Relaxed crystal structures

TlAl(SO4)2 (P-3m1), relaxed in r2SCAN:
{"group": "P-3m1", "cell": {"a": 4.992, "c": 8.017}, "sites": [["Tl", "1a", 0, 0, 0], ["Al", "1b", 0, 0, 0.5], ["S", "2d", "1/3", "2/3", 0.2977], ["O", "2d", "1/3", "2/3", 0.1168], ["O", "6i", 0.1727, 0.8273, 0.3596]]}

TlCr(SO4)2 (P-3), relaxed in r2SCAN:
{"group": "P-3", "cell": {"a": 4.791, "c": 8.387}, "sites": [["Tl", "1a", 0, 0, 0], ["Cr", "1b", 0, 0, 0.5], ["S", "2d", "1/3", "2/3", 0.3008], ["O", "2d", "1/3", "2/3", 0.1273], ["O", "6g", 0.2952, 0.3568, 0.3598]]}

TlCr(SO4)2 (P-3m1), relaxed in r2SCAN:
{"group": "P-3m1", "cell": {"a": 5.092, "c": 7.999}, "sites": [["Tl", "1a", 0, 0, 0], ["Cr", "1b", 0, 0, 0.5], ["S", "2d", "1/3", "2/3", 0.2891], ["O", "2d", "1/3", "2/3", 0.1078], ["O", "6i", 0.175, 0.825, 0.3498]]}

TlOs(PO4)2 (P-3), relaxed in r2SCAN:
{"group": "P-3", "cell": {"a": 4.823, "c": 8.651}, "sites": [["Tl", "1a", 0, 0, 0], ["Os", "1b", 0, 0, 0.5], ["P", "2d", "1/3", "2/3", 0.3009], ["O", "2d", "1/3", "2/3", 0.1295], ["O", "6g", 0.2943, 0.3487, 0.3678]]}

TlCrMo2O8 (P-3), relaxed in r2SCAN:
{"group": "P-3", "cell": {"a": 5.542, "c": 7.467}, "sites": [["Tl", "1a", 0, 0, 0], ["Cr", "1b", 0, 0, 0.5], ["Mo", "2d", "1/3", "2/3", 0.2734], ["O", "2d", "1/3", "2/3", 0.0425], ["O", "6g", 0.2235, 0.3209, 0.3462]]}

TlOs2O4(PO4) (P1), relaxed in r2SCAN:
{"group": "P1", "cell": {"a": 8.179, "b": 8.189, "c": 8.222, "alpha": 104.54, "beta": 104.27, "gamma": 103.96}, "sites": [["Tl", "1a", 0, 0, 0], ["Tl", "1a", 0.3051, 0.2815, 0.3988], ["Tl", "1a", 0.6798, 0.6439, 0.6541], ["Os", "1a", 0.1802, 0.6019, 0.6834], ["Os", "1a", 0.3179, 0.2866, 0.8719], ["Os", "1a", 0.3732, 0.7902, 0.3792], ["Os", "1a", 0.5021, 0.9843, 0.0627], ["Os", "1a", 0.6945, 0.6628, 0.1906], ["Os", "1a", 0.9922, 0.4668, 0.0011], ["P", "1a", 0.0628, 0.9097, 0.5315], ["P", "1a", 0.6192, 0.1311, 0.7514], ["P", "1a", 0.8429, 0.3521, 0.3093], ["O", "1a", 0.0397, 0.7611, 0.6148], ["O", "1a", 0.0418, 0.564, 0.8307], ["O", "1a", 0.1082, 0.0868, 0.6795], ["O", "1a", 0.136, 0.3147, 0.9727], ["O", "1a", 0.185, 0.6225, 0.1916], ["O", "1a", 0.2121, 0.9253, 0.4489], ["O", "1a", 0.2872, 0.4291, 0.7179], ["O", "1a", 0.3267, 0.6445, 0.5306], ["O", "1a", 0.3435, 0.7945, 0.87], ["O", "1a", 0.3588, 0.1315, 0.0177], ["O", "1a", 0.4078, 0.9308, 0.2344], ["O", "1a", 0.4697, 0.2148, 0.7239], ["O", "1a", 0.5018, 0.4722, 0.0306], ["O", "1a", 0.5483, 0.6805, 0.3476], ["O", "1a", 0.5837, 0.9779, 0.5822], ["O", "1a", 0.6388, 0.057, 0.9067], ["O", "1a", 0.6475, 0.8361, 0.0949], ["O", "1a", 0.6918, 0.182, 0.2739], ["O", "1a", 0.7675, 0.5075, 0.3316], ["O", "1a", 0.7954, 0.2752, 0.7891], ["O", "1a", 0.8441, 0.6055, 0.0551], ["O", "1a", 0.888, 0.8755, 0.387], ["O", "1a", 0.9224, 0.3251, 0.1573], ["O", "1a", 0.9919, 0.3881, 0.4818]]}

TlRu2O4(PO4) (C2), relaxed in r2SCAN:
{"group": "C2", "cell": {"a": 10.048, "b": 12.864, "c": 8.166, "beta": 113.41}, "sites": [["Tl", "2a", 0, 0, 0], ["Tl", "4c", 0.1866, 0.4287, 0.6304], ["Ru", "4c", 0.094, 0.6867, 0.3503], ["Ru", "4c", 0.1903, 0.464, 0.1583], ["Ru", "4c", 0.247, 0.2188, 0.9677], ["P", "2b", 0, 0.9024, 0.5], ["P", "4c", 0.1108, 0.2343, 0.2793], ["O", "2a", 0, 0.466, 0], ["O", "2b", 0, 0.6454, 0.5], ["O", "4c", 0.0499, 0.2223, 0.7575], ["O", "4c", 0.0749, 0.7036, 0.8472], ["O", "4c", 0.0883, 0.8364, 0.4215], ["O", "4c", 0.1039, 0.9707, 0.649], ["O", "4c", 0.1364, 0.5531, 0.3072], ["O", "4c", 0.1412, 0.1831, 0.1277], ["O", "4c", 0.1471, 0.3513, 0.3018], ["O", "4c", 0.1868, 0.7547, 0.2068], ["O", "4c", 0.2022, 0.179, 0.4537], ["O", "4c", 0.2387, 0.3621, 0.0247], ["O", "4c", 0.2408, 0.0724, 0.9382]]}

TlRu2O4(AsO4) (C2), relaxed in r2SCAN:
{"group": "C2", "cell": {"a": 10.177, "b": 12.885, "c": 8.234, "beta": 112.35}, "sites": [["Tl", "2a", 0, 0, 0], ["Tl", "4c", 0.1752, 0.4341, 0.659], ["Ru", "4c", 0.0905, 0.7012, 0.3468], ["Ru", "4c", 0.1848, 0.4765, 0.1569], ["Ru", "4c", 0.2485, 0.7295, 0.0258], ["As", "2b", 0, 0.9219, 0.5], ["As", "4c", 0.1084, 0.2436, 0.2855], ["O", "2a", 0, 0.4595, 0], ["O", "2b", 0, 0.661, 0.5], ["O", "4c", 0.0661, 0.2349, 0.7523], ["O", "4c", 0.0805, 0.7257, 0.833], ["O", "4c", 0.1008, 0.8508, 0.4184], ["O", "4c", 0.1086, 0.9951, 0.666], ["O", "4c", 0.1194, 0.5689, 0.2855], ["O", "4c", 0.138, 0.1845, 0.1199], ["O", "4c", 0.1486, 0.3716, 0.3161], ["O", "4c", 0.1747, 0.7678, 0.1916], ["O", "4c", 0.2067, 0.1816, 0.4723], ["O", "4c", 0.2369, 0.3728, 0.0286], ["O", "4c", 0.2397, 0.5844, 0.046]]}

TlRu2VO8 (C2), relaxed in r2SCAN:
{"group": "C2", "cell": {"a": 10.27, "b": 12.946, "c": 8.291, "beta": 112.31}, "sites": [["Tl", "2a", 0, 0, 0], ["Tl", "4c", 0.1361, 0.5547, 0.715], ["Ru", "4c", 0.0904, 0.7825, 0.3463], ["Ru", "4c", 0.1842, 0.557, 0.1577], ["Ru", "4c", 0.2486, 0.8095, 0.0269], ["V", "2b", 0, 1.0055, 0.5], ["V", "4c", 0.1071, 0.3218, 0.2878], ["O", "2a", 0, 0.537, 0], ["O", "2b", 0, 0.7389, 0.5], ["O", "4c", 0.0719, 0.3103, 0.7672], ["O", "4c", 0.0819, 0.81, 0.8305], ["O", "4c", 0.093, 0.928, 0.4188], ["O", "4c", 0.1216, 1.074, 0.668], ["O", "4c", 0.1088, 0.6485, 0.2802], ["O", "4c", 0.1452, 0.273, 0.1231], ["O", "4c", 0.1475, 0.4498, 0.3051], ["O", "4c", 0.1674, 0.8486, 0.1841], ["O", "4c", 0.2161, 0.2654, 0.4796], ["O", "4c", 0.2384, 0.4564, 0.0226], ["O", "4c", 0.2277, 0.6652, 0.0382]]}

TlOs2O4(PO4) (C2), relaxed in r2SCAN:
{"group": "C2", "cell": {"a": 10.083, "b": 12.957, "c": 8.202, "beta": 113.5}, "sites": [["Tl", "2a", 0, 0, 0], ["Tl", "4c", 0.1843, 0.4277, 0.6387], ["Os", "4c", 0.0945, 0.6904, 0.3505], ["Os", "4c", 0.1906, 0.4659, 0.16], ["Os", "4c", 0.2459, 0.2206, 0.9689], ["P", "2b", 0, 0.9048, 0.5], ["P", "4c", 0.1107, 0.2368, 0.2795], ["O", "2a", 0, 0.4658, 0], ["O", "2b", 0, 0.6498, 0.5], ["O", "4c", 0.0496, 0.2241, 0.7583], ["O", "4c", 0.0767, 0.7064, 0.8446], ["O", "4c", 0.0875, 0.8393, 0.4213], ["O", "4c", 0.1041, 0.9724, 0.6481], ["O", "4c", 0.137, 0.5572, 0.303], ["O", "4c", 0.1407, 0.1854, 0.1287], ["O", "4c", 0.1459, 0.353, 0.3014], ["O", "4c", 0.1876, 0.7582, 0.2089], ["O", "4c", 0.2026, 0.1826, 0.4534], ["O", "4c", 0.2381, 0.3632, 0.0258], ["O", "4c", 0.2409, 0.0747, 0.9381]]}

TlOs2VO8 (C2), relaxed in r2SCAN:
{"group": "C2", "cell": {"a": 10.282, "b": 13.094, "c": 8.301, "beta": 112.05}, "sites": [["Tl", "2a", 0, 0, 0], ["Tl", "4c", 0.1342, 0.5522, 0.7141], ["Os", "4c", 0.091, 0.7754, 0.3458], ["Os", "4c", 0.1842, 0.5489, 0.1603], ["Os", "4c", 0.2484, 0.8009, 0.0234], ["V", "2b", 0, 0.9974, 0.5], ["V", "4c", 0.106, 0.314, 0.2883], ["O", "2a", 0, 0.5325, 0], ["O", "2b", 0, 0.7305, 0.5], ["O", "4c", 0.0732, 0.3014, 0.7722], ["O", "4c", 0.0826, 0.7948, 0.8304], ["O", "4c", 0.088, 0.9201, 0.4125], ["O", "4c", 0.109, 0.6362, 0.2876], ["O", "4c", 0.1237, 0.0651, 0.6656], ["O", "4c", 0.1443, 0.44, 0.3016], ["O", "4c", 0.1466, 0.2643, 0.1251], ["O", "4c", 0.1653, 0.8353, 0.1825], ["O", "4c", 0.2199, 0.2598, 0.4808], ["O", "4c", 0.2307, 0.657, 0.0438], ["O", "4c", 0.2402, 0.4462, 0.0254]]}

TlOs(PO4)2 (P-3), relaxed in HSE06:
{"group": "P-3", "cell": {"a": 4.848, "c": 8.932}, "sites": [["Tl", "1a", 0, 0, 0], ["Os", "1b", 0, 0, 0.5], ["P", "2d", "1/3", "2/3", 0.3079], ["O", "2d", "1/3", "2/3", 0.1422], ["O", "6g", 0.2857, 0.3479, 0.3728]]}

TlOs2O4(PO4) (I4/mmm), relaxed in r2SCAN:
{"group": "I4/mmm", "cell": {"a": 7.752, "c": 11.611}, "sites": [["Tl", "4e", 0, 0, 0.3396], ["Os", "8i", 0.3372, 0, 0], ["P", "4d", 0, 0.5, 0.25], ["O", "8h", 0.1649, 0.1649, 0], ["O", "8j", 0.1932, 0.5, 0], ["O", "16n", 0, 0.3375, 0.174]]}
